Relaxed structures from a DFT study of interstitial H near the interface of amorphous HfO2 on amorphous InGa3Zn2O8

They can include metastable forms and reference structures, such as a clean host or a free molecule. Learned potentials proposed many of the starting structures, and made any amorphous part.

A periodic cell (Ga30HHf40In10O160Zn20, charge -1), relaxed in r2SCAN:
261
Lattice="11 0 0 0 11 0 0 0 25.96" pbc="T T T"
O 6.211 8.432 0.01
Ga 0.866 4.808 0.123
O 0.821 1.474 0.594
Ga 1.778 9.434 0.565
O 4.263 0.022 0.68
O 4.486 5.752 0.732
O 0.46 8.142 0.84
O 10.271 5.859 0.912
O 3.403 8.489 0.898
Zn 4.749 1.918 1.005
In 9.829 2.392 1.123
O 7.687 9.968 1.309
O 1.817 5.516 1.618
Zn 7.275 0.861 1.711
O 7.166 5.863 1.682
Zn 7.059 7.983 1.757
In 9.785 9.793 1.811
Zn 5.678 4.591 2.039
O 1.051 10.383 2.004
Ga 4.487 9.787 2.089
O 6.194 2.651 2.157
Ga 0.506 6.777 2.217
Ga 1.495 1.333 2.281
O 3.234 2.075 2.304
O 8.988 7.776 2.337
In 3.457 6.777 2.429
O 9.345 0.841 2.486
O 0.632 3.083 2.523
O 8.917 3.731 2.517
Ga 8.894 5.618 2.485
Zn 2.595 3.889 2.734
O 5.217 8.085 2.848
O 5.791 0.057 3.001
O 1.714 7.826 3.151
O 4.232 4.935 3.385
O 10.581 5.849 3.547
O 3.358 10.169 3.509
Zn 7.544 2.936 3.575
Ga 1.517 9.627 3.739
Zn 4.129 1.012 3.762
Ga 0.162 4.14 3.964
O 10.305 9.62 4.001
O 1.184 0.757 4.134
O 8.172 6.012 4.274
In 10.091 0.795 4.505
In 9.064 7.915 4.478
Ga 6.772 10.616 4.475
O 1.896 4.361 4.642
Ga 5.426 7.858 4.706
O 7.091 8.846 4.705
O 3.499 6.941 4.889
O 8.045 0.921 4.969
O 10.217 2.992 5.058
O 6.633 3.522 5.117
Ga 3.496 5.091 5.182
O 3.697 1.956 5.326
Ga 7.222 5.17 5.549
O 1.619 9.305 5.607
O 5.893 6.41 5.717
O 5.878 0.213 5.982
In 1.917 1.227 6.059
Zn 5.075 2.908 6.187
Ga 2.771 8.034 6.158
O 4.589 8.678 6.383
O 9.731 7.879 6.456
O 10.816 0.319 6.576
Zn 10.992 9.314 6.664
Ga 7.456 1.087 6.77
Ga 10.44 3.386 6.827
O 4.102 4.539 6.859
Ga 4.755 10.369 7.131
O 1.058 2.65 7.328
O 10.534 5.135 7.319
O 7.937 5.178 7.279
Zn 5.667 7.21 7.415
O 3.04 10.986 7.416
O 6.316 2.302 7.583
O 9.091 2.298 7.59
Ga 9.122 6.602 7.628
O 2.051 7.415 7.732
O 8.311 10.736 7.802
Ga 9.926 0.612 8.22
O 7.408 7.629 8.246
Zn 0.94 5.868 8.286
O 5.779 10.392 8.645
In 7.694 3.588 8.674
O 0.394 9.794 8.664
Ga 4.213 4.652 8.79
O 4.559 6.639 8.898
Ga 7.452 9.402 8.873
Ga 2.196 10.306 8.911
Zn 1.776 2.647 9.029
Zn 5.464 1.524 9.19
O 3.775 2.852 9.155
O 10.206 6.893 9.219
Ga 2.864 7.37 9.472
O 6.019 4.599 9.604
O 2.379 5.447 9.612
O 3.467 9.159 9.596
O 1.951 0.758 9.968
O 9.916 0.985 10.049
Ga 10.724 8.674 10.022
O 7.187 2.022 10.081
O 8.952 9.309 10.145
In 6.331 6.625 10.2
O 8.873 4.146 10.438
O 6.434 8.814 10.5
O 1.344 7.822 10.613
Ga 9.562 5.857 10.68
Ga 4.879 9.884 10.677
O 4.846 0.708 10.805
O 1.135 3.126 10.762
Ga 8.313 0.91 11.021
Zn 0.501 0.433 11.15
In 3.304 1.984 11.219
O 8.154 6.837 11.198
Ga 1.845 4.782 11.429
Zn 7.205 3.453 11.527
O 3.546 4.011 11.699
O 10.982 5.315 11.688
Ga 7.963 8.78 11.706
O 5.064 6.684 11.865
O 0.091 9.593 11.869
In 10.255 3.139 12.021
O 7.704 10.655 12.218
O 4.531 9.374 12.395
O 8.324 2.092 12.501
Ga 4.73 5.062 12.534
Ga 1.133 8.025 12.505
O 10.937 1.278 12.803
O 2.116 6.309 12.832
O 2.755 0.906 12.907
O 6.25 4.14 12.954
Zn 5.689 8.051 13.197
O 1.272 3.701 13.317
O 10.583 7.389 13.407
O 7.596 8.215 13.398
Zn 10.359 10.405 13.467
Zn 3.455 10.214 13.631
O 9.694 4.198 13.806
Hf 0.248 5.503 13.877
Hf 7.397 0.792 14.085
Hf 1.515 1.908 14.104
O 2.099 8.609 14.064
O 4.32 5.232 14.385
Zn 8.902 7.385 14.554
O 5.699 2.019 14.681
Hf 3.175 6.905 14.72
O 8.924 10.669 14.732
Hf 5.792 4.015 15.027
O 4.908 7.934 14.967
O 0.563 10.865 15.043
O 6.118 10.604 15.247
O 8.419 2.123 15.335
O 1.663 5.638 15.374
O 2.967 2.391 15.488
O 3.307 10.556 15.52
O 7.382 5.047 15.569
O 10.085 5.93 15.62
O 0.277 2.301 15.694
Hf 9.185 4.039 15.832
Hf 9.926 0.861 16.098
Hf 4.598 0.981 16.106
Hf 1.554 9.464 16.137
O 7.928 7.828 16.175
Hf 6.157 8.857 16.423
O 2.674 7.659 16.599
O 10.982 8.111 16.677
O 5.419 3.961 16.998
Hf 1.816 3.018 17.135
O 10.974 4.141 17.103
Hf 0.698 6.221 17.094
O 10.14 10.381 17.467
O 5.971 1.224 17.573
O 5.463 7.203 17.552
O 8.451 4.287 17.721
Hf 9.132 8.49 17.732
Hf 6.865 5.652 17.776
O 9.505 1.842 17.866
O 3.519 1.905 17.866
O 4.934 9.741 17.885
O 7.502 9.708 17.86
O 2.175 10.06 17.868
O 2.199 4.85 18.015
Hf 3.661 8.107 18.436
O 1.054 1.755 18.47
O 8.232 6.858 18.697
Hf 5.298 2.859 18.777
Hf 10.055 3.655 18.927
O 10.741 5.791 18.916
O 1.635 7.542 18.996
Hf 10.063 0.408 19.229
Hf 6.414 10.953 19.195
Hf 2.722 0.494 19.27
O 6.091 4.797 19.387
O 10.116 8.458 19.53
O 3.82 6.479 19.672
O 6.938 2.119 19.77
O 4.67 0.932 19.939
Hf 1.763 5.644 19.928
O 3.282 9.45 20.075
O 0.792 10.812 20.124
O 8.35 10.817 20.093
O 0.749 3.898 20.288
O 8.865 4.528 20.3
O 9.9 2.065 20.423
O 4.251 3.456 20.432
Hf 9.442 6.508 20.468
Hf 0.922 8.81 20.534
O 6.131 9.738 20.877
O 2.446 1.648 20.989
Hf 4.724 5.347 21.174
Hf 7.559 3.279 21.287
O 0.378 6.803 21.284
O 8.046 7.688 21.336
Hf 0.618 2.207 21.465
O 2.638 5.604 21.749
Hf 8.095 9.647 21.795
Hf 4.373 9.066 21.854
O 10.231 9.503 21.892
Hf 4.205 2.023 22.007
O 6.614 4.934 21.971
O 5.265 7.196 22.021
O 2.278 8.451 22.111
O 6.204 2.156 22.501
O 9.11 5.724 22.534
O 4.27 10.976 22.511
O 0.741 0.734 22.912
O 8.668 2.764 22.894
O 4.22 3.987 22.893
Hf 7.211 6.7 22.973
O 0.427 3.302 23.112
Hf 1.613 6.801 23.075
O 7.09 8.753 23.444
O 8.614 10.773 23.462
Hf 10.663 10.257 23.737
Hf 9.69 4.284 23.806
O 3.167 1.709 23.976
O 0.358 8.268 23.979
O 4.185 8.942 24.019
Hf 7.096 2.222 24.416
O 3.056 6.349 24.418
O 0.273 5.778 24.452
O 5.759 5.987 24.462
Hf 3.941 10.901 24.554
O 6.061 0.326 24.706
Hf 1.169 1.955 24.657
H 10.464 0.921 24.797
Hf 4.071 4.456 24.779
O 8.382 6.792 24.778
O 7.998 4.011 24.939
O 1.876 10.453 25.004
Hf 7.481 9.935 25.124
Hf 4.589 7.464 25.338
O 5.402 3.02 25.409
O 2.279 3.757 25.404
Hf 10.18 7.383 25.357
O 10.646 3.471 25.517
O 9.562 9.425 25.502
Zn 7.207 5.53 25.776
O 8.156 1.386 25.947

A periodic cell (Ga30HHf40In10O160Zn20, charge -1), relaxed in r2SCAN:
261
Lattice="11 0 0 0 11 0 0 0 25.96" pbc="T T T"
Ga 0.827 4.828 0.184
O 0.889 1.398 0.391
Ga 1.811 9.395 0.552
O 4.499 5.724 0.71
O 4.26 10.992 0.673
O 10.306 5.919 0.929
O 0.367 8.25 0.894
O 3.44 8.446 0.879
Zn 4.772 1.909 1.003
H 10.266 0.184 1.121
In 9.77 2.345 1.187
O 7.627 9.95 1.262
O 1.804 5.52 1.649
Zn 7.218 0.855 1.662
O 7.148 5.869 1.717
Zn 6.984 7.976 1.779
In 9.699 9.729 1.821
O 1.493 10.426 2.027
O 6.228 2.701 2.088
Zn 5.683 4.572 2.1
Ga 4.446 9.809 2.137
Ga 1.533 1.29 2.163
O 3.239 2.065 2.263
Ga 0.544 6.841 2.26
O 0.577 2.958 2.407
In 3.473 6.727 2.438
O 8.905 7.798 2.367
Ga 8.89 5.774 2.537
O 9.114 3.925 2.582
Zn 2.56 3.843 2.729
O 5.182 8.063 2.845
O 5.797 0.089 2.925
O 8.797 1.317 2.873
O 1.794 7.902 3.108
O 4.194 4.878 3.371
Zn 7.7 2.9 3.496
O 10.617 5.937 3.568
O 3.521 10.153 3.721
Zn 4.175 1.063 3.805
Ga 10.966 4.104 3.786
Ga 1.659 9.707 3.775
O 10.17 9.72 3.948
O 1.133 0.743 4.132
O 8.212 6.112 4.333
Ga 6.734 10.644 4.425
O 1.76 4.271 4.536
In 10.003 0.814 4.611
In 8.986 8.044 4.551
Ga 5.363 7.832 4.706
O 6.979 8.866 4.725
O 3.423 6.793 4.895
O 6.707 3.552 4.987
O 10.193 2.997 5.069
O 3.658 2.242 5.196
Ga 3.381 4.918 5.159
O 8.054 0.538 5.358
Ga 7.244 5.184 5.529
O 1.531 9.213 5.585
O 5.558 0.313 5.726
O 5.9 6.411 5.714
In 1.908 1.447 5.972
Zn 5.21 2.903 6.085
Ga 2.667 7.913 6.104
O 4.481 8.605 6.341
O 9.65 8.038 6.528
O 10.892 0.441 6.669
Zn 10.985 9.422 6.736
Ga 10.52 3.537 6.788
O 4.131 4.502 6.827
Ga 4.595 10.337 6.932
Ga 7.121 0.634 6.975
O 10.594 5.315 7.169
O 2.971 0.076 7.332
O 1.201 2.907 7.267
O 7.976 5.178 7.257
Zn 5.658 7.233 7.39
O 6.376 2.246 7.533
Ga 9.156 6.619 7.596
O 2.026 7.415 7.742
O 9.367 2.538 7.829
O 8.436 10.779 8.031
O 5.986 10.444 8.158
Ga 9.954 0.812 8.272
Zn 0.934 5.875 8.324
O 7.405 7.597 8.27
In 7.725 3.57 8.64
Ga 4.218 4.657 8.727
O 0.439 9.777 8.698
O 4.555 6.647 8.877
Ga 7.529 9.363 8.88
Ga 2.207 10.355 8.857
Zn 1.747 2.672 9.012
Zn 5.422 1.631 9.14
O 3.771 2.868 9.158
O 10.209 6.877 9.245
Ga 2.877 7.395 9.436
O 6.023 4.594 9.527
O 3.526 9.202 9.49
O 2.382 5.452 9.607
O 1.938 0.786 9.945
Ga 10.761 8.663 10.032
O 7.149 2.036 10.089
In 6.341 6.616 10.136
O 9.923 1.024 10.155
O 8.985 9.257 10.21
O 6.404 8.899 10.415
O 8.847 4.155 10.489
O 4.799 0.64 10.634
O 1.406 7.846 10.617
Ga 9.537 5.868 10.707
Ga 4.813 9.84 10.744
O 1.145 3.131 10.767
Ga 8.27 0.906 11.019
Zn 0.522 0.423 11.17
In 3.318 1.985 11.179
O 8.106 6.836 11.21
Ga 1.856 4.8 11.41
Zn 7.224 3.466 11.543
O 3.551 4.01 11.692
O 10.986 5.317 11.681
Ga 7.931 8.785 11.704
O 5.097 6.691 11.827
O 0.14 9.6 11.882
In 10.258 3.102 11.978
O 7.628 10.659 12.211
O 4.489 9.335 12.434
O 8.323 2.071 12.515
Ga 4.741 5.073 12.5
Ga 1.157 8.032 12.506
O 2.119 6.32 12.824
O 2.847 0.936 12.911
O 0.005 1.29 12.85
O 6.227 4.117 12.961
Zn 5.688 8.008 13.212
O 1.315 3.733 13.327
O 10.584 7.398 13.386
O 7.581 8.232 13.397
Zn 10.383 10.392 13.471
Zn 3.435 10.21 13.675
O 9.72 4.159 13.786
Hf 0.24 5.503 13.853
Hf 7.409 0.791 14.081
Hf 1.596 1.963 14.084
O 2.106 8.609 14.078
O 4.293 5.248 14.345
Zn 8.929 7.45 14.541
O 5.729 2.006 14.686
Hf 3.163 6.909 14.718
O 8.918 10.657 14.721
Hf 5.705 3.996 15.028
O 4.902 7.931 14.973
O 0.509 10.738 15.061
O 8.476 2.116 15.329
O 6.104 10.596 15.263
O 1.644 5.655 15.357
O 3.065 2.467 15.484
O 7.299 5.044 15.559
O 10.05 5.939 15.586
O 3.272 10.587 15.55
O 0.444 2.142 15.75
Hf 9.104 4.078 15.78
Hf 9.948 0.828 16.095
Hf 4.599 0.981 16.11
O 7.937 7.868 16.151
Hf 1.542 9.434 16.174
Hf 6.152 8.85 16.428
O 2.687 7.654 16.606
O 10.971 8.083 16.699
O 5.386 3.915 17.008
O 10.935 4.09 17.02
Hf 1.826 2.969 17.145
Hf 0.66 6.179 17.071
O 5.46 7.168 17.541
O 10.108 10.364 17.493
O 5.942 1.191 17.601
O 8.416 4.251 17.687
Hf 9.118 8.476 17.742
Hf 6.829 5.612 17.786
O 3.482 1.847 17.879
O 9.509 1.811 17.869
O 4.926 9.697 17.917
O 7.476 9.684 17.892
O 2.124 10.077 17.906
O 2.16 4.808 17.995
Hf 3.666 8.065 18.439
O 1.03 1.762 18.55
O 8.215 6.826 18.665
Hf 5.264 2.826 18.795
Hf 10.034 3.626 18.879
O 10.725 5.741 18.881
O 1.633 7.494 18.976
Hf 10.055 0.401 19.249
Hf 6.39 10.924 19.211
Hf 2.652 0.488 19.327
O 6.04 4.76 19.388
O 10.116 8.415 19.534
O 3.811 6.434 19.657
O 6.904 2.078 19.781
Hf 1.758 5.599 19.912
O 4.61 0.917 19.979
O 3.24 9.408 20.084
O 8.343 10.785 20.102
O 8.821 4.501 20.227
O 0.75 10.764 20.18
O 0.698 3.88 20.297
O 4.157 3.421 20.406
Hf 9.439 6.469 20.438
O 9.826 2.068 20.452
Hf 0.951 8.745 20.505
O 6.112 9.725 20.908
O 2.328 1.6 21.129
Hf 4.723 5.298 21.162
Hf 7.617 3.217 21.287
O 0.389 6.764 21.25
O 8.03 7.651 21.294
Hf 0.517 2.286 21.543
O 2.637 5.552 21.725
Hf 8.062 9.603 21.789
O 6.626 4.871 21.944
Hf 4.348 9.024 21.869
O 10.24 9.423 21.922
Hf 4.194 1.994 21.991
O 5.266 7.15 21.993
O 2.278 8.395 22.119
O 9.121 5.675 22.436
O 6.213 2.12 22.477
O 4.201 10.947 22.508
O 8.699 2.788 22.938
O 4.236 3.96 22.874
Hf 7.217 6.633 22.93
O 0.44 3.49 23.109
Hf 1.616 6.724 23.066
O 0.378 0.928 23.238
O 7.139 8.668 23.439
O 8.602 10.774 23.424
Hf 10.615 10.122 23.712
Hf 9.615 4.377 23.893
O 3.165 1.713 23.98
O 0.381 8.195 23.972
O 4.266 8.92 24.004
Hf 7.1 2.169 24.398
O 5.777 5.937 24.442
O 3.097 6.349 24.369
O 0.292 5.761 24.486
Hf 1.286 2.192 24.642
Hf 3.903 10.857 24.559
O 6.046 0.297 24.675
O 8.489 6.513 24.695
Hf 4.148 4.461 24.769
O 1.914 10.273 24.919
O 7.949 3.942 25.005
Hf 7.444 9.893 25.108
Hf 4.596 7.441 25.344
O 9.456 9.28 25.294
O 5.391 2.961 25.359
O 2.312 3.857 25.428
Hf 10.185 7.349 25.357
O 10.621 3.464 25.563
Zn 7.176 5.489 25.821
O 8.21 1.329 25.904
O 6.287 8.314 25.913

A periodic cell (Ga30HHf40In10O160Zn20, charge -1), relaxed in r2SCAN:
261
Lattice="11 0 0 0 11 0 0 0 25.96" pbc="T T T"
O 5.141 3.461 0.052
O 6.169 8.534 0.057
Ga 0.758 4.835 0.153
O 0.797 1.508 0.586
Ga 1.719 9.462 0.568
O 4.274 0.034 0.686
O 4.367 5.964 0.72
O 10.239 5.891 0.907
O 0.316 8.226 0.882
O 3.339 8.559 0.901
Zn 4.718 1.896 1.087
In 9.786 2.358 1.107
O 7.713 9.948 1.382
O 1.747 5.524 1.633
O 7.105 5.753 1.571
Zn 6.986 7.869 1.743
Zn 7.267 0.85 1.77
Zn 5.585 4.451 1.876
In 9.771 9.755 1.866
O 1.021 10.412 2.015
Ga 4.446 9.767 2.102
Ga 0.445 6.786 2.233
Ga 1.446 1.333 2.299
O 6.227 2.475 2.292
O 8.894 7.709 2.334
O 3.181 2.038 2.364
In 3.406 6.78 2.441
O 9.365 0.826 2.502
O 0.596 3.084 2.525
O 8.898 3.719 2.493
Ga 8.809 5.6 2.453
Zn 2.552 3.874 2.73
O 5.189 8.051 2.85
O 5.746 10.95 3.034
O 1.664 7.834 3.14
O 4.208 4.89 3.332
O 3.317 10.144 3.527
Zn 7.557 2.942 3.615
O 10.512 5.853 3.557
Zn 4.127 0.977 3.787
Ga 1.488 9.627 3.752
Ga 0.12 4.144 3.961
O 10.272 9.568 4.006
O 1.145 0.735 4.159
O 8.079 5.973 4.241
In 10.065 0.774 4.526
In 9.032 7.848 4.479
Ga 6.749 10.553 4.496
O 1.857 4.363 4.641
Ga 5.408 7.809 4.702
O 7.07 8.787 4.75
O 3.473 6.908 4.862
O 8.029 0.851 4.988
O 10.174 2.989 5.055
O 6.652 3.468 5.181
Ga 3.488 5.051 5.152
O 3.679 1.937 5.339
Ga 7.188 5.141 5.564
O 1.59 9.27 5.614
O 5.845 6.362 5.733
O 5.854 0.181 5.995
In 1.903 1.204 6.067
Ga 2.75 7.998 6.145
Zn 5.058 2.879 6.203
O 4.562 8.643 6.381
O 9.709 7.846 6.453
O 10.792 0.291 6.587
Zn 10.966 9.285 6.67
Ga 7.428 1.058 6.773
Ga 10.419 3.369 6.823
O 4.071 4.511 6.851
Ga 4.733 10.331 7.137
O 1.032 2.625 7.329
O 10.519 5.113 7.328
O 7.924 5.165 7.286
Zn 5.656 7.202 7.418
O 3.022 10.958 7.416
O 6.296 2.269 7.602
O 9.073 2.28 7.59
Ga 9.111 6.58 7.639
O 2.044 7.384 7.728
O 8.288 10.721 7.824
Ga 9.905 0.6 8.223
Zn 0.936 5.841 8.278
O 7.394 7.609 8.259
In 7.682 3.567 8.673
O 0.386 9.768 8.666
O 5.756 10.354 8.654
Ga 4.206 4.636 8.781
O 4.553 6.62 8.903
Ga 7.441 9.382 8.886
Ga 2.182 10.283 8.913
Zn 1.768 2.631 9.021
Zn 5.458 1.494 9.199
O 3.765 2.839 9.156
O 10.2 6.878 9.22
Ga 2.855 7.349 9.467
O 6.013 4.583 9.604
O 2.372 5.428 9.61
O 3.454 9.137 9.599
O 1.948 0.743 9.962
Ga 10.722 8.654 10.025
O 9.909 0.974 10.05
O 7.18 2.009 10.092
In 6.33 6.609 10.201
O 8.953 9.29 10.155
O 8.874 4.133 10.438
O 6.435 8.801 10.515
O 1.339 7.805 10.616
Ga 9.562 5.846 10.683
Ga 4.87 9.863 10.673
O 4.839 0.688 10.812
O 1.136 3.109 10.76
Ga 8.311 0.9 11.028
Zn 0.497 0.426 11.141
In 3.3 1.974 11.211
O 8.151 6.82 11.207
Ga 1.849 4.766 11.423
Zn 7.202 3.446 11.524
O 3.553 4.001 11.701
O 10.993 5.311 11.682
Ga 7.967 8.766 11.714
O 5.068 6.676 11.869
O 0.106 9.592 11.876
In 10.253 3.14 12.013
O 7.712 10.646 12.228
O 4.521 9.356 12.394
O 8.324 2.088 12.505
Ga 4.728 5.057 12.541
Ga 1.148 8.027 12.506
O 10.937 1.279 12.793
O 2.133 6.313 12.837
O 2.758 0.904 12.907
O 6.264 4.152 12.953
Zn 5.694 8.046 13.195
O 1.287 3.705 13.304
O 10.595 7.386 13.401
O 7.601 8.205 13.407
Zn 10.378 10.405 13.469
Zn 3.457 10.214 13.627
O 9.707 4.213 13.794
Hf 0.275 5.507 13.87
Hf 7.413 0.791 14.086
Hf 1.509 1.908 14.09
O 2.105 8.614 14.076
O 4.348 5.24 14.398
Zn 8.915 7.364 14.547
O 5.713 2.034 14.679
Hf 3.197 6.916 14.724
O 8.947 10.672 14.733
Hf 5.839 4.032 15.022
O 4.934 7.938 14.978
O 0.604 10.906 15.044
O 8.425 2.127 15.331
O 6.133 10.609 15.251
O 1.697 5.637 15.375
O 2.964 2.381 15.475
O 3.339 10.549 15.523
O 7.432 5.049 15.569
O 10.123 5.929 15.618
O 0.242 2.362 15.655
Hf 9.248 4.021 15.824
Hf 9.947 0.876 16.09
Hf 4.609 0.997 16.087
O 7.961 7.843 16.174
Hf 1.576 9.492 16.153
Hf 6.189 8.86 16.424
O 2.705 7.677 16.608
O 0.013 8.121 16.674
O 5.454 4 17.004
Hf 1.848 3.055 17.113
O 0.021 4.163 17.112
Hf 0.728 6.237 17.086
O 10.205 10.39 17.444
O 5.972 1.226 17.557
O 5.502 7.19 17.562
O 8.512 4.301 17.707
Hf 9.166 8.516 17.72
Hf 6.921 5.636 17.771
O 7.543 9.741 17.848
O 9.53 1.844 17.85
O 3.544 1.958 17.857
O 4.979 9.714 17.919
O 2.203 10.109 17.873
O 2.237 4.878 18.023
O 1.096 1.783 18.43
Hf 3.716 8.096 18.438
O 8.273 6.887 18.688
Hf 5.316 2.868 18.764
Hf 10.103 3.668 18.922
O 10.783 5.837 18.915
O 1.686 7.57 18.995
Hf 10.08 0.397 19.223
Hf 6.428 10.974 19.192
Hf 2.728 0.554 19.271
O 6.267 4.718 19.407
O 10.149 8.541 19.537
O 6.962 2.112 19.724
O 3.858 6.466 19.7
O 4.675 0.959 19.915
Hf 1.779 5.668 19.927
O 3.275 9.462 20.078
O 0.819 10.847 20.146
O 8.361 10.836 20.093
O 9.992 2.068 20.346
O 0.78 3.935 20.289
O 8.927 4.573 20.285
O 4.367 3.511 20.487
Hf 9.453 6.578 20.459
Hf 0.999 8.839 20.496
O 6.129 9.815 20.927
O 2.472 1.742 20.993
Hf 7.472 3.437 21.147
Hf 4.675 5.417 21.296
O 0.395 6.871 21.266
O 8.032 7.763 21.323
Hf 0.625 2.255 21.48
O 2.621 5.633 21.782
Hf 8.083 9.714 21.82
Hf 4.348 9.147 21.874
O 6.591 5.039 21.996
O 10.175 9.59 21.98
Hf 4.218 2.099 22.056
O 5.252 7.291 22.059
O 2.26 8.512 22.134
O 4.225 0.062 22.519
O 6.258 2.201 22.452
O 9.119 5.816 22.481
O 8.798 2.843 22.608
O 0.764 0.799 22.933
O 4.236 4.016 22.975
Hf 7.226 6.765 22.994
O 0.432 3.377 23.116
Hf 1.57 6.857 23.091
O 8.496 0.067 23.441
O 7.24 8.799 23.532
Hf 9.666 4.346 23.745
Hf 10.725 10.3 23.774
Hf 7.534 1.859 24.042
O 0.364 8.304 24.026
O 4.187 9.03 24.014
O 3.179 1.79 24.056
O 0.222 5.819 24.438
O 3.013 6.448 24.417
O 5.742 6.058 24.475
O 6.04 0.402 24.643
Hf 3.938 10.963 24.582
Hf 1.157 2.037 24.671
O 7.958 3.772 24.747
H 10.424 0.98 24.774
O 8.388 6.576 24.782
Hf 3.963 4.557 24.864
O 1.81 10.477 24.991
Hf 7.445 10.005 25.249
Hf 10.112 7.394 25.344
Hf 4.577 7.525 25.343
O 2.164 3.833 25.392
O 9.474 9.43 25.377
O 10.552 3.501 25.505
Zn 7.131 5.23 25.682
O 8.147 1.238 25.94
